Relaxed surfaces of Cu2HgSiTe2Se2 (C2)

Miller indices refer to the conventional cell with roughly a = 12.8 Å, b = 6.0 Å, c = 6.0 Å, beta = 116.8°. A slab's termination, or an adsorbate's site, needn't be the most stable one. Unless it was free, the lattice is the bulk crystal's, which may come from another functional.

A (101) slab (12 Cu, 6 Hg, 12 Se, 6 Si and 12 Te atoms), relaxed in r2SCAN+rVV10:
48
Lattice="5.864 0 0 0 16.0816 0 0 0 24.7407" pbc="T T F"
Se 1.286 4.092 6.85
Te 1.78 11.906 6.774
Te 1.586 0.338 7.108
Se 1.521 7.856 7.057
Hg 0.332 13.948 7.745
Cu 0.669 9.911 7.765
Cu 0.173 2.282 7.883
Si 0.72 5.947 7.928
Cu 2.436 4.315 8.934
Se 4.056 2.35 9.124
Cu 2.672 12.419 9.109
Si 2.953 0.302 9.191
Te 4.482 6.004 9.265
Hg 2.946 8.48 9.306
Te 4.619 10.631 9.257
Se 4.149 14.394 9.411
Se 1.369 12.362 11.19
Cu 5.765 14.295 11.218
Te 1.567 0.158 11.323
Hg 5.724 2.337 11.251
Te 1.513 4.646 11.321
Se 1.227 8.423 11.413
Si 0.112 10.445 11.384
Cu 5.625 6.516 11.49
Se 4.159 6.465 13.328
Cu 2.693 8.372 13.251
Si 3.044 4.443 13.357
Te 4.445 10.242 13.419
Te 4.499 14.73 13.417
Cu 2.833 0.593 13.522
Hg 2.792 12.551 13.49
Se 4.301 2.526 13.551
Se 1.217 0.494 15.33
Hg 0.014 6.408 15.434
Te 1.687 4.257 15.483
Te 1.55 8.884 15.476
Cu 5.604 2.469 15.632
Se 1.124 12.538 15.617
Si 0.021 14.586 15.55
Cu 5.368 10.573 15.806
Si 3.652 8.941 16.812
Cu 3.105 12.606 16.858
Hg 3.264 0.94 16.996
Cu 3.601 4.977 16.976
Te 4.518 14.55 17.633
Se 4.453 7.032 17.684
Se 4.218 10.796 17.891
Te 4.712 2.982 17.967

A (101) slab (18 Cu, 9 Hg, 18 Se, 9 Si and 18 Te atoms), relaxed in r2SCAN+rVV10 with the first 24 atoms held:
72
Lattice="5.864 0 0 0 16.0816 0 0 0 30.882" pbc="T T F"
Se 4.288 6.406 13.301
Cu 2.89 8.358 13.271
Si 3.089 4.466 13.394
Te 4.576 10.269 13.381
Hg 2.957 12.507 13.394
Te 4.576 14.744 13.407
Cu 2.89 0.574 13.517
Se 4.288 2.526 13.486
Se 1.356 0.449 15.349
Cu 5.822 2.402 15.318
Te 1.644 4.313 15.428
Hg 0.025 6.55 15.441
Si 0.157 14.591 15.441
Te 1.644 8.788 15.454
Se 1.356 12.651 15.533
Cu 5.822 10.699 15.564
Se 4.288 10.575 17.396
Cu 2.89 12.527 17.365
Hg 2.957 0.594 17.488
Te 4.576 2.832 17.501
Si 3.089 8.635 17.488
Te 4.576 14.438 17.475
Cu 2.89 4.742 17.611
Se 4.288 6.695 17.581
Te 1.863 11.913 6.731
Se 1.371 4.089 6.854
Se 1.627 7.847 7.039
Te 1.657 0.334 7.097
Cu 0.762 9.906 7.705
Hg 0.397 13.935 7.719
Cu 0.247 2.279 7.868
Si 0.797 5.953 7.91
Cu 2.533 4.316 8.93
Se 4.132 2.346 9.103
Cu 2.742 12.404 9.077
Si 3.024 0.298 9.178
Te 4.704 10.612 9.185
Te 4.566 6.02 9.251
Hg 2.994 8.494 9.319
Se 4.215 14.388 9.386
Se 1.43 12.367 11.148
Hg 5.802 2.35 11.221
Cu 5.822 14.296 11.19
Te 1.628 0.151 11.31
Te 1.604 4.638 11.322
Si 0.18 10.443 11.322
Cu 5.749 6.523 11.453
Se 1.337 8.438 11.463
Se 1.337 4.663 19.419
Cu 5.749 6.577 19.429
Si 0.18 2.657 19.56
Te 1.604 8.462 19.56
Te 1.628 12.95 19.572
Se 1.43 0.734 19.734
Hg 5.802 10.75 19.661
Cu 5.822 14.886 19.692
Se 4.215 14.794 21.496
Hg 2.994 4.607 21.563
Te 4.566 7.08 21.631
Te 4.704 2.489 21.697
Si 3.024 12.802 21.704
Cu 2.742 0.696 21.805
Se 4.132 10.754 21.779
Cu 2.533 8.784 21.952
Si 0.797 7.148 22.972
Cu 0.247 10.822 23.014
Cu 0.762 3.194 23.177
Hg 0.397 15.247 23.163
Se 1.627 5.253 23.843
Te 1.657 12.767 23.785
Se 1.371 9.011 24.028
Te 1.863 1.187 24.151
